Relaxed structures: P63/mmc CuS(0001) on Pnma BiCuS2(001)

2 cells of CuS(0001) on 1 of BiCuS2(001), with [11-20] along [010]; the film is strained by +3.6% and −5.0% in the plane and +0.4% along its normal. The learned potential PET-MAD placed the film on the substrate, for up to three pairs of terminations. DFT then relaxed up to 6 Å on each side of the interface, with the rest of the substrate held and the rest of the film rigid, and the same atoms of each slab alone.

The interface (8 Bi, 20 Cu and 28 S atoms), relaxed in r2SCAN+rVV10:
56
Lattice="3.8918 0 0 0 6.1787 0 0 0 56" pbc="T T F"
S 2.918 5.334 6.64
Cu 2.921 1.258 7.335
S 0.976 2.244 7.815
Bi 0.972 4.765 8.338
Bi 2.916 1.469 10.316
S 2.918 3.982 10.793
Cu 0.973 4.657 11.854
S 0.973 0.754 11.968
S 0.973 3.844 13.985
Cu 0.973 1.568 14.1
S 2.919 0.854 15.151
Bi 2.919 4.52 15.683
Bi 0.973 1.659 17.463
S 0.973 5.324 17.995
Cu 2.919 4.611 19.046
S 2.919 2.335 19.16
S 2.919 5.424 21.177
Cu 2.919 1.521 21.292
S 0.973 2.235 22.343
Bi 0.973 4.748 22.875
Bi 2.919 1.431 24.655
S 2.919 3.944 25.187
Cu 0.973 4.657 26.238
S 0.973 0.754 26.353
S 0.973 3.844 28.369
Cu 0.973 1.568 28.484
S 2.917 0.851 29.544
Bi 2.918 4.522 30.105
Bi 0.965 1.825 31.747
S 0.966 5.649 32.911
Cu 2.913 4.745 33.265
S 2.911 2.543 33.372
Cu 0.954 5.406 35.293
Cu 2.899 2.293 35.589
S 2.9 0.127 36.074
S 0.954 3.269 36.148
S 2.894 0.136 38.191
S 0.947 3.258 38.251
Cu 0.946 1.085 38.906
Cu 2.89 4.191 38.934
S 0.991 1.07 41.238
Cu 2.936 2.002 41.235
S 2.937 4.159 41.238
Cu 0.99 5.092 41.235
Cu 0.988 1.008 43.561
Cu 2.934 4.097 43.561
S 2.934 0.058 44.27
S 0.988 3.147 44.27
S 2.931 0.07 46.363
S 0.985 3.159 46.363
Cu 2.932 2.215 47.122
Cu 0.986 5.304 47.122
Cu 0.973 1.294 49.42
S 2.919 2.226 49.395
Cu 2.919 4.383 49.42
S 0.973 5.316 49.395

The slab of Pnma BiCuS2(001) alone (8 Bi, 8 Cu and 16 S atoms), relaxed in r2SCAN+rVV10:
32
Lattice="3.8918 0 0 0 6.1787 0 0 0 40.32" pbc="T T F"
S 2.918 5.334 6.629
Cu 2.921 1.258 7.324
S 0.976 2.244 7.805
Bi 0.972 4.765 8.328
Bi 2.916 1.469 10.306
S 2.918 3.982 10.782
Cu 0.973 4.657 11.843
S 0.973 0.754 11.958
S 0.973 3.844 13.975
Cu 0.973 1.568 14.089
S 2.919 0.854 15.14
Bi 2.919 4.52 15.672
Bi 0.973 1.659 17.452
S 0.973 5.324 17.984
Cu 2.919 4.611 19.035
S 2.919 2.335 19.15
S 2.919 5.424 21.167
Cu 2.919 1.521 21.282
S 0.973 2.235 22.332
Bi 0.973 4.748 22.864
Bi 2.919 1.431 24.644
S 2.919 3.944 25.176
Cu 0.973 4.657 26.227
S 0.973 0.754 26.342
S 0.973 3.844 28.359
Cu 0.973 1.568 28.474
S 2.919 0.886 29.56
Bi 2.919 4.549 30.018
Bi 0.973 1.671 31.989
S 0.973 5.324 32.524
Cu 2.919 4.363 33.015
S 2.919 2.246 33.683

The strained slab of P63/mmc CuS(0001) alone (12 Cu and 12 S atoms), relaxed in r2SCAN+rVV10:
24
Lattice="3.8918 0 0 0 6.1787 0 0 0 26.88" pbc="T T F"
Cu 2.876 2.358 6.651
Cu 0.933 5.448 6.65
S 2.879 0.184 6.855
S 0.931 3.273 6.856
S 2.869 0.186 9.027
S 0.921 3.275 9.028
Cu 0.92 1.123 9.765
Cu 2.862 4.213 9.765
Cu 2.945 2.019 12.048
Cu 0.999 5.109 12.048
S 1 1.087 12.051
S 2.946 4.176 12.051
Cu 0.997 1.025 14.374
Cu 2.943 4.114 14.374
S 2.943 0.075 15.083
S 0.997 3.164 15.083
S 2.94 0.087 17.176
S 0.994 3.176 17.176
Cu 2.941 2.232 17.935
Cu 0.995 5.322 17.935
Cu 0.982 1.311 20.233
S 2.928 2.243 20.208
Cu 2.928 4.4 20.233
S 0.982 5.333 20.208

The interface (8 Bi, 20 Cu and 28 S atoms), relaxed in r2SCAN+rVV10:
56
Lattice="3.8918 0 0 0 6.1787 0 0 0 56" pbc="T T F"
S 2.918 5.334 6.573
Cu 2.921 1.258 7.268
S 0.976 2.244 7.748
Bi 0.972 4.765 8.271
Bi 2.916 1.469 10.249
S 2.918 3.982 10.726
Cu 0.973 4.657 11.787
S 0.973 0.754 11.901
S 0.973 3.844 13.918
Cu 0.973 1.568 14.033
S 2.919 0.854 15.084
Bi 2.919 4.52 15.616
Bi 0.973 1.659 17.396
S 0.973 5.324 17.928
Cu 2.919 4.611 18.979
S 2.919 2.335 19.093
S 2.919 5.424 21.11
Cu 2.919 1.521 21.225
S 0.973 2.235 22.276
Bi 0.973 4.748 22.808
Bi 2.919 1.431 24.588
S 2.919 3.944 25.12
Cu 0.973 4.657 26.171
S 0.973 0.754 26.286
S 0.973 3.844 28.302
Cu 0.973 1.568 28.417
S 2.919 0.825 29.405
Bi 2.919 4.517 30.012
Bi 0.974 1.681 31.661
S 0.974 5.391 32.392
S 2.92 2.424 33.31
Cu 2.92 4.735 33.541
Cu 2.919 1.255 35.278
Cu 0.969 4.235 35.805
S 2.916 5.268 35.828
S 0.973 2.061 36.026
Cu 2.927 5.01 38.141
Cu 0.98 1.922 38.229
S 2.925 2.873 38.918
S 0.98 5.955 38.903
S 2.925 2.873 41.01
S 0.979 5.963 41.01
Cu 2.924 0.733 41.72
Cu 0.978 3.822 41.72
S 2.925 0.79 44.044
Cu 0.979 1.723 44.047
S 0.979 3.879 44.044
Cu 2.925 4.812 44.047
Cu 2.893 0.78 46.353
Cu 0.947 3.87 46.353
S 2.895 2.933 47.049
S 0.95 6.022 47.049
S 2.89 3.023 49.231
S 0.944 6.112 49.231
Cu 0.945 2.092 49.441
Cu 2.89 5.182 49.441

The strained slab of P63/mmc CuS(0001) alone (12 Cu and 12 S atoms), relaxed in r2SCAN+rVV10:
24
Lattice="3.8918 0 0 0 6.1787 0 0 0 26.88" pbc="T T F"
Cu 2.925 1.066 6.684
S 0.98 1.996 6.66
Cu 0.976 4.156 6.682
S 2.923 5.085 6.66
Cu 0.983 1.933 8.925
Cu 2.929 5.022 8.925
S 2.929 2.888 9.711
S 0.983 5.977 9.711
S 2.932 2.885 11.803
S 0.986 5.975 11.803
Cu 2.93 0.745 12.513
Cu 0.985 3.835 12.513
S 2.932 0.802 14.838
Cu 0.986 1.735 14.84
S 0.986 3.892 14.838
Cu 2.932 4.824 14.84
Cu 2.9 0.793 17.146
Cu 0.954 3.882 17.146
S 2.902 2.945 17.842
S 0.956 6.034 17.842
S 2.897 3.035 20.024
S 0.951 6.125 20.024
Cu 0.952 2.105 20.234
Cu 2.897 5.194 20.234
